Relaxed structures: Fm-3m CaF2(110) on P4/nmm ThOTe(001)

5 cells of CaF2(110) on 6 of ThOTe(001), with [1-11] along [120]; the film is strained by +2.1% and −3.7% in the plane and +1.3% along its normal. The learned potential PET-MAD placed the film on the substrate, for up to three pairs of terminations. DFT then relaxed up to 6 Å on each side of the interface, with the rest of the substrate held and the rest of the film rigid, and the same atoms of each slab alone.

The interface (50 Ca, 100 F, 36 O, 36 Te and 36 Th atoms), relaxed in r2SCAN+rVV10:
258
Lattice="4.1307 8.2614 0 -8.2614 8.2614 0 0 0 56" pbc="T T F"
Te -2.068 4.131 7.348
Te 2.063 4.131 7.348
Te -6.199 8.262 7.348
Te -2.068 8.262 7.348
Te 2.063 8.262 7.348
Te -2.068 12.392 7.348
Th -0.004 2.065 8.899
Th -4.135 6.196 8.899
Th -0.004 6.196 8.899
Th -4.135 10.326 8.899
Th -0.004 10.326 8.899
Th -4.135 14.457 8.899
O 0 -0.001 10.141
O -2.066 2.066 10.142
O -4.131 4.13 10.141
O 0 4.13 10.141
O -6.197 6.196 10.142
O -2.066 6.196 10.142
O 2.065 6.196 10.142
O -4.131 8.261 10.141
O 0 8.261 10.141
O -6.197 10.327 10.142
O -2.066 10.327 10.142
O -4.131 12.391 10.141
Th -2.068 4.132 11.409
Th 2.063 4.132 11.409
Th -6.199 8.262 11.409
Th -2.068 8.262 11.409
Th 2.063 8.262 11.409
Th -2.068 12.393 11.409
Te 0 2.065 12.877
Te -4.131 6.196 12.877
Te 0 6.196 12.877
Te -4.131 10.327 12.877
Te 0 10.327 12.877
Te -4.131 14.457 12.877
Te -2.065 4.131 15.005
Te 2.065 4.131 15.005
Te -6.196 8.261 15.005
Te -2.065 8.261 15.005
Te 2.065 8.261 15.005
Te -2.065 12.392 15.005
Th 0 2.065 16.493
Th -4.131 6.196 16.493
Th 0 6.196 16.493
Th -4.131 10.327 16.493
Th 0 10.327 16.493
Th -4.131 14.457 16.493
O 0 0 17.774
O -2.065 2.065 17.774
O -4.131 4.131 17.774
O 0 4.131 17.774
O -6.196 6.196 17.774
O -2.065 6.196 17.774
O 2.065 6.196 17.774
O -4.131 8.261 17.774
O 0 8.261 17.774
O -6.196 10.327 17.774
O -2.065 10.327 17.774
O -4.131 12.392 17.774
Th -2.065 4.131 19.055
Th 2.065 4.131 19.055
Th -6.196 8.261 19.055
Th -2.065 8.261 19.055
Th 2.065 8.261 19.055
Th -2.065 12.392 19.055
Te 0 2.065 20.543
Te -4.131 6.196 20.543
Te 0 6.196 20.543
Te -4.131 10.327 20.543
Te 0 10.327 20.543
Te -4.131 14.457 20.543
Te -2.065 4.131 22.671
Te 2.065 4.131 22.671
Te -6.196 8.261 22.671
Te -2.065 8.261 22.671
Te 2.065 8.261 22.671
Te -2.065 12.392 22.671
Th 0.004 2.071 24.147
Th -0.003 6.192 24.148
Th -4.13 10.327 24.146
Th -0.001 10.328 24.15
Th -4.133 14.454 24.145
Th -4.127 6.196 24.15
O -2.054 2.068 25.423
O -4.129 4.129 25.416
O 0 4.128 25.426
O -2.072 6.192 25.422
O 2.052 6.194 25.417
O -8.26 8.262 25.412
O -4.129 8.26 25.427
O -0.003 8.261 25.419
O -6.185 10.327 25.418
O -2.06 10.328 25.419
O -4.132 12.392 25.416
O -2.073 14.455 25.419
Th -2.073 4.123 26.695
Th -6.207 8.253 26.675
Th -2.06 8.264 26.682
Th 2.072 8.265 26.672
Th -6.191 12.393 26.686
Th -2.062 12.395 26.685
Te -0.015 6.201 28.236
Te -4.111 10.327 28.232
Te 0.03 2.057 28.263
Te -4.155 6.195 28.259
Te 0.021 10.318 28.272
Te -4.159 14.46 28.267
F -2.06 4.053 31.19
F -2.438 13.043 31.213
F -0.816 1.462 31.343
F 1.261 5.698 31.335
F 0.057 8.097 31.273
F -4.574 8.986 31.306
F -1.266 10.662 31.316
F -5.754 11.403 31.279
F -3.705 15.639 31.306
Ca -4.312 4.421 31.427
F -3.227 6.444 31.356
Ca -0.997 6.068 31.473
Ca 2.294 7.708 31.493
Ca -6.805 9.394 31.48
Ca -3.506 11.021 31.465
Ca -3.069 14.33 33.145
Ca -1.435 2.764 33.153
Ca 1.882 4.415 33.172
F -4.944 5.629 33.24
Ca -3.904 7.718 33.173
Ca -0.603 9.379 33.157
F 0.442 11.465 33.231
F 0.85 2.349 33.269
F -0.414 4.828 33.257
F 2.922 6.492 33.277
F -1.604 7.307 33.275
F -6.184 8.149 33.276
F 1.661 8.94 33.28
F -2.889 9.793 33.266
F -4.096 12.259 33.252
F -0.818 1.546 35.159
F -2.041 3.982 35.166
Ca -4.318 4.416 35.187
F 1.266 5.632 35.158
Ca -1.014 6.069 35.197
F -3.3 6.498 35.156
Ca 2.293 7.721 35.201
F 0.011 8.152 35.179
F -4.513 8.941 35.173
Ca -6.797 9.37 35.199
F -1.202 10.595 35.151
Ca -3.488 11.025 35.195
F -5.767 11.458 35.163
F -2.467 13.109 35.161
F -3.685 15.548 35.169
F 0.856 2.33 37.101
Ca -1.425 2.763 37.102
Ca 1.88 4.415 37.102
F -0.403 4.849 37.102
F -4.927 5.634 37.101
F 2.902 6.501 37.102
F -1.622 7.287 37.101
Ca -3.903 7.72 37.102
F -6.186 8.154 37.102
F 1.682 8.939 37.101
Ca -0.599 9.372 37.102
F -2.881 9.806 37.102
F 0.424 11.458 37.102
F -4.101 12.243 37.101
Ca -3.077 14.329 37.102
F -0.816 1.544 39.046
F -2.035 3.982 39.046
Ca -4.316 4.415 39.046
F 1.269 5.634 39.046
Ca -1.012 6.068 39.046
F -3.294 6.501 39.046
Ca 2.293 7.72 39.046
F 0.011 8.154 39.046
F -4.514 8.939 39.046
Ca -6.795 9.372 39.046
F -1.209 10.591 39.046
Ca -3.49 11.024 39.046
F -5.772 11.458 39.046
F -2.468 13.111 39.046
F -3.688 15.548 39.046
F 0.856 2.33 40.99
Ca -1.425 2.763 40.991
Ca 1.88 4.415 40.991
F -0.403 4.849 40.99
F -4.927 5.634 40.99
F 2.902 6.501 40.99
F -1.622 7.287 40.99
Ca -3.903 7.72 40.991
F -6.186 8.154 40.99
F 1.682 8.939 40.99
Ca -0.599 9.372 40.991
F -2.881 9.806 40.99
F 0.424 11.458 40.99
F -4.101 12.243 40.99
Ca -3.077 14.329 40.991
F -0.816 1.544 42.935
F -2.035 3.982 42.935
Ca -4.316 4.415 42.935
F 1.269 5.634 42.935
Ca -1.012 6.068 42.935
F -3.294 6.501 42.935
Ca 2.293 7.72 42.935
F 0.011 8.154 42.935
F -4.514 8.939 42.935
Ca -6.795 9.372 42.935
F -1.209 10.591 42.935
Ca -3.49 11.024 42.935
F -5.772 11.458 42.935
F -2.468 13.111 42.935
F -3.688 15.548 42.935
F 0.856 2.328 44.887
Ca -1.425 2.763 44.856
Ca 1.879 4.415 44.856
F -0.403 4.848 44.887
F -4.927 5.633 44.887
F 2.901 6.501 44.887
F -1.622 7.285 44.887
Ca -3.904 7.72 44.856
F -6.186 8.153 44.887
F 1.682 8.937 44.887
Ca -0.599 9.372 44.856
F -2.882 9.805 44.887
F 0.423 11.458 44.887
F -4.101 12.242 44.887
Ca -3.078 14.329 44.856
F -0.81 1.54 46.8
F -2.036 3.993 46.799
F 1.268 5.645 46.799
F -3.288 6.497 46.8
F 0.016 8.149 46.8
F -4.515 8.95 46.799
F -1.21 10.602 46.799
F -5.767 11.454 46.8
F -2.462 13.106 46.8
F -3.688 15.559 46.799
Ca -4.314 4.418 46.911
Ca -1.01 6.07 46.911
Ca 2.295 7.722 46.911
Ca -6.793 9.375 46.911
Ca -3.488 11.027 46.911
Ca -1.422 2.766 48.589
Ca 1.882 4.418 48.589
Ca -3.901 7.723 48.589
Ca -0.596 9.375 48.589
Ca -3.075 14.332 48.589
F 0.82 2.407 48.794
F -0.362 4.777 48.79
F -4.963 5.712 48.794
F 2.942 6.429 48.79
F -1.659 7.364 48.794
F -6.146 8.082 48.79
F 1.646 9.016 48.794
F -2.841 9.734 48.79
F 0.464 11.386 48.79
F -4.137 12.321 48.794

The strained slab of Fm-3m CaF2(110) alone (50 Ca and 100 F atoms), relaxed in r2SCAN+rVV10:
150
Lattice="4.1307 8.2614 0 -8.2614 8.2614 0 0 0 30.72" pbc="T T F"
F -0.778 1.466 6.606
F -2.068 4.044 6.605
F 1.237 5.697 6.605
F -3.257 6.423 6.606
F 0.048 8.075 6.606
F -4.546 9.001 6.605
F -1.242 10.653 6.605
F -5.735 11.38 6.606
F -2.431 13.032 6.606
F -3.72 15.61 6.605
Ca -4.314 4.407 6.793
Ca -1.01 6.06 6.793
Ca 2.295 7.712 6.793
Ca -6.793 9.364 6.793
Ca -3.488 11.017 6.793
Ca -1.423 2.755 8.477
Ca 1.881 4.407 8.477
Ca -3.902 7.712 8.477
Ca -0.597 9.364 8.477
Ca -3.076 14.321 8.477
F 0.854 2.331 8.589
F -0.397 4.832 8.589
F -4.929 5.636 8.589
F 2.908 6.484 8.589
F -1.624 7.288 8.589
F -6.18 8.136 8.589
F 1.68 8.94 8.589
F -2.875 9.789 8.589
F 0.429 11.441 8.589
F -4.103 12.245 8.589
F -0.815 1.536 10.495
F -2.034 3.973 10.495
Ca -4.316 4.407 10.532
F 1.271 5.625 10.495
Ca -1.011 6.059 10.532
F -3.294 6.493 10.495
Ca 2.293 7.711 10.532
F 0.011 8.145 10.495
F -4.512 8.93 10.495
Ca -6.795 9.364 10.532
F -1.208 10.582 10.495
Ca -3.49 11.016 10.532
F -5.772 11.45 10.495
F -2.468 13.102 10.495
F -3.686 15.539 10.495
F 0.856 2.321 12.444
Ca -1.425 2.754 12.444
Ca 1.879 4.407 12.444
F -0.403 4.84 12.444
F -4.927 5.625 12.444
F 2.902 6.492 12.444
F -1.622 7.278 12.444
Ca -3.904 7.711 12.444
F -6.186 8.145 12.444
F 1.682 8.93 12.444
Ca -0.599 9.363 12.444
F -2.881 9.797 12.444
F 0.423 11.449 12.444
F -4.101 12.235 12.444
Ca -3.077 14.32 12.444
F -0.816 1.536 14.388
F -2.036 3.973 14.388
Ca -4.317 4.407 14.389
F 1.269 5.625 14.388
Ca -1.012 6.059 14.389
F -3.294 6.492 14.388
Ca 2.292 7.711 14.389
F 0.01 8.145 14.388
F -4.514 8.93 14.388
Ca -6.795 9.363 14.389
F -1.209 10.582 14.388
Ca -3.49 11.016 14.389
F -5.773 11.449 14.388
F -2.468 13.102 14.388
F -3.688 15.539 14.388
F 0.856 2.321 16.332
Ca -1.425 2.754 16.333
Ca 1.879 4.407 16.333
F -0.403 4.84 16.333
F -4.927 5.625 16.332
F 2.902 6.492 16.333
F -1.622 7.278 16.332
Ca -3.904 7.711 16.333
F -6.186 8.145 16.333
F 1.682 8.93 16.332
Ca -0.599 9.363 16.333
F -2.881 9.797 16.333
F 0.423 11.449 16.333
F -4.101 12.235 16.332
Ca -3.077 14.32 16.333
F -0.816 1.536 18.277
F -2.036 3.973 18.277
Ca -4.317 4.407 18.277
F 1.269 5.625 18.277
Ca -1.012 6.059 18.277
F -3.294 6.492 18.277
Ca 2.292 7.711 18.277
F 0.01 8.145 18.277
F -4.514 8.93 18.277
Ca -6.795 9.363 18.277
F -1.209 10.582 18.277
Ca -3.49 11.016 18.277
F -5.773 11.449 18.277
F -2.468 13.102 18.277
F -3.688 15.539 18.277
F 0.856 2.319 20.23
Ca -1.426 2.754 20.198
Ca 1.879 4.406 20.198
F -0.403 4.84 20.229
F -4.927 5.624 20.23
F 2.901 6.492 20.229
F -1.623 7.276 20.23
Ca -3.904 7.711 20.198
F -6.186 8.144 20.229
F 1.682 8.928 20.23
Ca -0.599 9.363 20.198
F -2.882 9.796 20.229
F 0.423 11.449 20.229
F -4.101 12.233 20.23
Ca -3.078 14.32 20.198
F -0.81 1.531 22.142
F -2.036 3.984 22.141
F 1.268 5.636 22.141
F -3.289 6.488 22.142
F 0.016 8.141 22.142
F -4.515 8.941 22.141
F -1.21 10.593 22.141
F -5.767 11.445 22.142
F -2.463 13.098 22.142
F -3.689 15.55 22.141
Ca -4.315 4.409 22.254
Ca -1.01 6.061 22.254
Ca 2.295 7.713 22.254
Ca -6.793 9.366 22.254
Ca -3.489 11.018 22.254
Ca -1.423 2.757 23.931
Ca 1.882 4.409 23.931
Ca -3.901 7.714 23.931
Ca -0.597 9.366 23.931
Ca -3.075 14.323 23.931
F 0.819 2.398 24.136
F -0.363 4.768 24.132
F -4.964 5.703 24.136
F 2.942 6.42 24.132
F -1.659 7.355 24.136
F -6.146 8.073 24.132
F 1.645 9.007 24.136
F -2.841 9.725 24.132
F 0.463 11.377 24.132
F -4.138 12.312 24.136
